Relaxed surfaces of SmInS3 (R3c)

Miller indices refer to the conventional cell with roughly a = 6.8 Å, c = 17.8 Å. A slab's termination, or an adsorbate's site, needn't be the most stable one. Unless it was free, the lattice is the bulk crystal's, which may come from another functional.

A (0001) slab (6 In, 18 S and 6 Sm atoms), relaxed in r2SCAN+rVV10 with the first 12 atoms held:
30
Lattice="6.8619 0 0 -3.4309 5.9426 0 0 0 32.497" pbc="T T F"
Sm 0 0 12.864
In 0 3.962 13.682
S 0.862 1.847 14.839
S -2.263 4.272 14.839
S 1.401 5.766 14.839
Sm 3.431 1.981 15.839
In 0 0 16.658
S 2.263 0.311 17.815
S 5.461 1.804 17.815
S 2.569 3.827 17.815
Sm 0 3.962 18.815
In 3.431 1.981 19.633
S 4.495 0.267 8.698
S 1.414 1.917 8.698
S 4.384 3.76 8.698
In 0 0 8.96
Sm 0 3.962 9.913
In 3.431 1.981 10.438
S -1.193 2.236 11.81
S 2.091 3.792 11.81
S -0.898 5.858 11.81
S 1.223 2.248 20.871
S -2.096 3.759 20.871
S 0.872 5.878 20.871
Sm 0 0 22.163
Sm 3.431 1.981 22.962
In 0 3.962 22.975
S -0.938 1.887 23.924
S 2.266 4.186 23.924
S -1.327 5.811 23.924

A (11-20) slab (8 In, 24 S and 8 Sm atoms), relaxed in r2SCAN+rVV10 with the first 14 atoms held:
40
Lattice="7.1497 0 0 0.564 9.8937 0 0 0 28.554" pbc="T T F"
In 3.103 2.066 12.562
Sm 7.377 4.91 12.562
In 3.385 7.013 12.562
Sm 7.659 9.857 12.562
S 2.895 4.468 13.424
S 0.946 7.395 13.729
S 5.067 1.205 13.962
S 1.492 1.205 14.592
S 4.521 7.395 14.825
S 6.47 4.468 15.13
In 6.678 2.066 15.992
Sm 3.802 4.91 15.992
In 6.96 7.013 15.992
Sm 4.084 9.857 15.992
S 2.418 2.054 7.934
S 6.225 4.014 8.035
S 4.602 7.268 8.113
In 0.224 2.066 9.105
Sm 3.674 4.353 9.095
In 6.579 6.359 9.167
Sm 4.385 9.891 9.221
S 7.123 9.611 9.625
S 1.608 5.985 10.27
S 4.574 2.321 10.623
S 5.14 5.762 11.247
S 0.768 2.44 11.525
S 3.216 9.308 11.619
S 6.791 9.308 16.935
S 4.343 2.44 17.029
S 1.565 5.762 17.307
S 0.999 2.321 17.931
S 5.183 5.985 18.284
S 3.548 9.611 18.929
Sm 0.81 9.891 19.333
In 3.799 2.066 19.449
In 3.004 6.359 19.387
Sm 7.249 4.353 19.459
S 1.027 7.268 20.441
S 2.65 4.014 20.519
S 5.993 2.054 20.62

A (01-12) slab (6 In, 18 S and 6 Sm atoms), relaxed in r2SCAN+rVV10 with the first 10 atoms held:
30
Lattice="6.8619 0 0 0 7.1497 0 0 0 28.2812" pbc="T T F"
S 0.862 2.895 12.677
S 2.569 6.47 12.677
Sm 0 0.227 13.119
Sm 3.431 3.802 13.119
S 4.832 1.774 14.361
S 5.461 5.349 14.361
In 0 3.385 15.222
In 3.431 6.96 15.222
S 1.168 0.946 15.604
S 2.263 4.521 15.604
S 6.086 2.675 7.693
S 4.207 6.25 7.693
Sm 6.593 0.106 8.418
Sm 3.7 3.681 8.418
S 2.053 1.579 9.314
S 1.378 5.154 9.314
In 0.077 3.149 10.198
In 3.353 6.724 10.198
S 5.567 0.78 10.778
S 4.726 4.355 10.778
S 5.704 2.946 17.509
S 4.589 6.521 17.509
Sm 0.251 0.548 18.192
Sm 3.18 4.123 18.192
S 2.345 1.85 19.437
S 1.086 5.424 19.437
In 4.086 0.212 19.869
In 6.207 3.786 19.869
S 6.08 1.426 20.714
S 4.212 5.001 20.714

A (10-11) slab (6 In, 18 S and 6 Sm atoms), relaxed in r2SCAN+rVV10 with the first 14 atoms held:
30
Lattice="6.8619 0 0 -3.4309 6.2727 0 0 0 31.858" pbc="T T F"
Sm 3.431 6.21 12.408
S 0.862 5.303 12.851
S -1.168 2.339 13.368
In 3.431 1.339 14.029
S -2.03 5.942 14.77
Sm 0 4.012 15.227
S 2.569 3.105 15.67
S 4.599 0.141 16.188
In 3.431 5.414 16.848
S -1.401 3.744 17.59
Sm 3.431 1.814 18.046
S 0.862 0.907 18.489
S 2.263 4.216 19.007
In 0 3.216 19.667
S 2.117 0.307 7.725
S 1.65 4.139 8.843
In 3.623 5.758 8.848
Sm 3.23 1.966 9.51
S 5.929 1.37 10.04
S -2.253 4.338 10.722
In 0.197 3.638 11.007
S 2.01 1.84 11.904
S 4.942 1.635 20.381
S -0.737 5.348 20.798
Sm 3.369 5.859 21.075
S 1.094 2.042 22.085
In 3.57 1.903 22.456
Sm -0.212 4.262 23.094
S 3.957 4.173 23.374
S 4.761 0.109 23.607
